Relaxed point defects in AgIn3As2S2 (P-4m2)

Each is one defect in a periodic cell, named by the atoms that it adds and removes. Nearby atoms may have rearranged, and its site needn't be the most stable one. Unless it was free, the lattice is the bulk crystal's, which may come from another functional.

Zn in place of one In atom (Ag8As16In23S16Zn, charge -1), relaxed in r2SCAN+rVV10:
64
Lattice="-8.4099 -8.4099 0 8.4099 -8.4099 0 0 -8.4099 11.8305" pbc="T T T"
Ag 0.001 -16.822 0.022
Ag 0.005 -12.615 0.005
Ag 0.002 -4.205 0.004
S -2.105 -12.625 1.441
S 2.103 -12.626 1.445
S -6.3 -8.41 1.44
S -2.097 -8.412 1.428
S 2.095 -8.411 1.428
S 6.3 -8.413 1.444
S -2.106 -4.199 1.442
S 2.101 -4.194 1.444
In -2.106 -10.515 2.827
In 2.113 -10.513 2.828
In -2.108 -6.309 2.827
In 2.113 -6.307 2.827
In -2.049 -14.723 2.861
In 2.056 -14.724 2.863
In -6.356 -10.504 2.862
In 6.361 -10.511 2.863
As -4.192 -14.725 4.362
As 4.198 -14.724 4.364
As -4.212 -10.506 4.361
As 0.003 -10.529 4.364
As 4.218 -10.506 4.363
As 0.002 -6.297 4.363
As 0.003 -18.8 4.455
As 0.003 -14.837 4.451
In -0.004 -20.977 5.889
In -4.148 -16.819 5.945
Zn -0.009 -16.817 5.894
In 4.14 -16.82 5.943
In -0.003 -12.666 5.891
In -4.208 -12.616 5.909
In 4.202 -12.615 5.912
In -0.004 -8.413 5.912
As -1.964 -16.823 7.372
As 1.957 -16.823 7.366
As -6.314 -12.613 7.461
As -2.101 -12.622 7.462
As 2.096 -12.623 7.463
As 6.31 -12.612 7.463
As -2.122 -8.414 7.456
As 2.115 -8.414 7.458
In -2.091 -18.878 8.963
In 2.09 -18.877 8.958
In -2.09 -14.768 8.961
In 2.09 -14.771 8.96
In -6.304 -14.717 9.001
In 6.307 -14.717 9.001
In -2.105 -10.52 9.001
In 2.107 -10.52 9.002
S 0.002 -23.134 10.396
S -4.188 -18.923 10.381
S 0.002 -18.935 10.387
S 4.19 -18.918 10.377
S -4.189 -14.719 10.377
S 0.001 -14.705 10.386
S 4.191 -14.724 10.376
S 0.002 -10.508 10.394
Ag -4.2 -16.818 11.824
Ag 0.004 -16.819 11.803
Ag 4.213 -16.821 11.828
Ag -4.202 -12.613 11.824
Ag 4.206 -12.62 11.826

Zn in place of one In atom (Ag8As16In23S16Zn, charge +1), loosely relaxed in r2SCAN+rVV10:
64
Lattice="-8.4099 -8.4099 0 8.4099 -8.4099 0 0 -8.4099 11.8305" pbc="T T T"
Ag -0.092 -8.412 0.005
Ag 4.246 -12.566 0.096
Ag 4.148 -4.274 0.052
Ag -0.028 -16.84 0.18
S -2.101 -12.671 1.378
S 2.104 -12.455 1.4
S 6.131 -8.516 1.356
S 2.052 -8.302 1.393
S -2.041 -4.246 1.425
S -2.158 -8.438 1.484
S 2.078 -4.044 1.477
S 1.44 -16.329 2.254
In -2.094 -14.819 2.714
Zn 2.394 -14.171 2.798
In -2.155 -10.595 2.78
In 6.245 -10.563 2.803
In 2.115 -10.38 2.788
In 2.138 -6.209 2.799
In -2.122 -6.306 2.869
In -6.443 -10.458 3.041
As 0.243 -15.067 3.933
As -4.141 -14.681 4.332
As 4.154 -14.643 4.341
As -0.015 -10.573 4.289
As 0.035 -6.392 4.341
As -4.214 -10.471 4.369
As 4.176 -10.496 4.379
As -0.153 -19.04 4.477
In -0.023 -16.865 5.908
In -4.198 -16.787 5.887
In 4.185 -16.75 5.885
In -4.174 -12.595 5.907
In 0.166 -12.627 5.869
In 4.29 -12.604 5.927
In 0.001 -8.487 5.919
In 0.015 -4.356 5.971
As 2.094 -16.831 7.447
As -1.997 -12.632 7.373
As -2.112 -8.375 7.441
As -2.114 -16.768 7.467
As -6.268 -12.658 7.468
As 2.185 -12.652 7.484
As 6.347 -12.647 7.524
As 2.119 -8.418 7.45
In -2.034 -18.907 8.977
In 2.124 -18.943 8.976
In 2.105 -14.759 9.026
In -6.309 -14.745 9.029
In -2.082 -14.667 9.01
In -2.01 -10.491 8.956
In 2.129 -10.505 9
In 6.324 -14.738 9.077
S 4.272 -19.02 10.302
S -4.165 -19.011 10.38
S 0.043 -18.911 10.398
S 4.196 -14.752 10.427
S 0.005 -14.704 10.415
S -4.194 -14.648 10.418
S 0.056 -10.433 10.427
S 0.03 -23.185 10.452
Ag -3.763 -16.834 11.419
Ag 4.046 -16.95 11.697
Ag 0.019 -21.04 11.799
Ag 0.053 -12.585 11.783

One interstitial H atom (Ag8As16HIn24S16, charge +1), loosely relaxed in r2SCAN+rVV10:
65
Lattice="-8.4099 -8.4099 0 8.4099 -8.4099 0 0 -8.4099 11.8305" pbc="T T T"
Ag -4.218 -8.411 0.017
Ag 4.233 -8.414 0.015
Ag 0.004 -8.47 0.131
Ag 0.007 -3.659 0.513
S -2.091 -12.624 1.419
S 2.095 -12.623 1.418
S -6.319 -8.416 1.427
S -2.131 -8.41 1.441
S 2.135 -8.411 1.439
S 6.323 -8.415 1.427
S -2.187 -4.21 1.447
S 2.198 -4.211 1.449
In -2.104 -14.72 2.811
In 2.105 -14.719 2.809
In -6.279 -10.492 2.845
In -2.094 -10.531 2.81
In 2.101 -10.53 2.811
In 6.286 -10.49 2.844
In -2.102 -6.325 2.848
In 2.105 -6.324 2.845
As 0.002 -14.718 4.344
As 0.003 -18.933 4.351
As -4.194 -14.723 4.365
As 4.197 -14.724 4.363
As -4.18 -10.513 4.366
As 0.004 -10.518 4.352
As 4.188 -10.514 4.366
As 0.002 -6.305 4.372
In -0.003 -21.019 5.923
In 0.001 -16.815 5.885
In -4.225 -12.616 5.904
In -0.001 -12.627 5.895
In 4.222 -12.618 5.905
In -4.192 -8.414 5.913
In 0 -8.423 5.906
In 4.19 -8.415 5.912
As -2.1 -16.867 7.442
As 2.1 -16.862 7.446
As -2.109 -12.595 7.442
As 2.106 -12.592 7.444
As -6.313 -12.623 7.473
As 6.311 -12.628 7.476
As -2.093 -8.416 7.466
As 2.094 -8.412 7.466
In -2.269 -14.731 8.887
In 2.274 -14.726 8.889
In -2.097 -18.945 9.024
In 2.099 -18.943 9.024
In -6.345 -14.726 9.011
In 6.351 -14.733 9.012
In -2.137 -10.512 9.005
In 2.137 -10.507 9.006
S -0.001 -14.92 10.238
S 0.005 -23.157 10.437
S -4.195 -18.909 10.407
S 0.002 -18.901 10.412
S 4.199 -18.912 10.407
S -4.239 -14.735 10.401
S 4.246 -14.736 10.403
S -0.001 -10.566 10.356
H -0.008 -13.691 10.902
Ag -4.144 -21.024 11.775
Ag 0.006 -21.022 11.811
Ag 4.162 -21.026 11.781
Ag 0.007 -8.486 11.82

One interstitial H atom (Ag8As16HIn24S16, charge -1), loosely relaxed in r2SCAN+rVV10:
65
Lattice="-8.4099 -8.4099 0 8.4099 -8.4099 0 0 -8.4099 11.8305" pbc="T T T"
Ag -4.132 -8.394 0.046
Ag 4.17 -8.399 0.021
Ag 4.169 -4.216 0.029
Ag -4.14 -4.223 0.059
S -2.118 -12.513 1.402
S 2.121 -12.491 1.39
S -6.28 -8.535 1.383
S 6.289 -8.513 1.4
S -2.046 -8.394 1.463
S 2.071 -8.387 1.452
S -2.048 -4.225 1.464
S 2.066 -4.232 1.451
H 0.036 -14.719 1.658
In -1.744 -14.717 2.624
In 1.712 -14.719 2.586
In -6.3 -10.549 2.837
In 2.109 -10.475 2.845
In 6.304 -10.539 2.849
In -2.104 -10.486 2.853
In -2.168 -6.31 2.883
In 2.156 -6.31 2.878
As -4.009 -14.719 4.213
As 3.979 -14.719 4.189
As 0.005 -18.907 4.393
As -4.207 -10.518 4.39
As 0.004 -10.529 4.399
As 4.205 -10.508 4.391
As -0.004 -6.309 4.366
As -0.001 -14.718 4.588
In 4.157 -16.75 5.841
In 4.16 -12.687 5.838
In -4.179 -16.751 5.857
In -4.174 -12.685 5.853
In 8.407 -12.618 5.921
In -0.007 -8.408 5.924
In -0.009 -16.857 6.031
In -0.005 -12.581 6.036
As -6.277 -12.635 7.433
As 6.265 -12.636 7.42
As -2.149 -8.394 7.424
As 2.129 -8.394 7.436
As -2.149 -16.83 7.512
As 2.137 -16.833 7.508
As -2.147 -12.608 7.512
As 2.141 -12.602 7.507
In -2.151 -18.963 8.995
In 2.147 -18.959 9.004
In -6.308 -14.718 8.998
In -2.113 -14.719 9.041
In 2.105 -14.717 9.028
In 6.307 -14.719 8.988
In -2.151 -10.479 8.999
In 2.143 -10.48 9.008
S -0.004 -18.922 10.323
S -0.006 -10.503 10.33
S -0.002 -23.121 10.371
S -4.204 -18.916 10.441
S 4.205 -18.934 10.443
S -4.221 -14.716 10.425
S 0 -14.715 10.415
S 4.218 -14.716 10.411
Ag 0.005 -20.982 11.803
Ag 0.016 -16.858 11.791
Ag 0.012 -12.569 11.786
Ag 0.007 -8.432 11.809
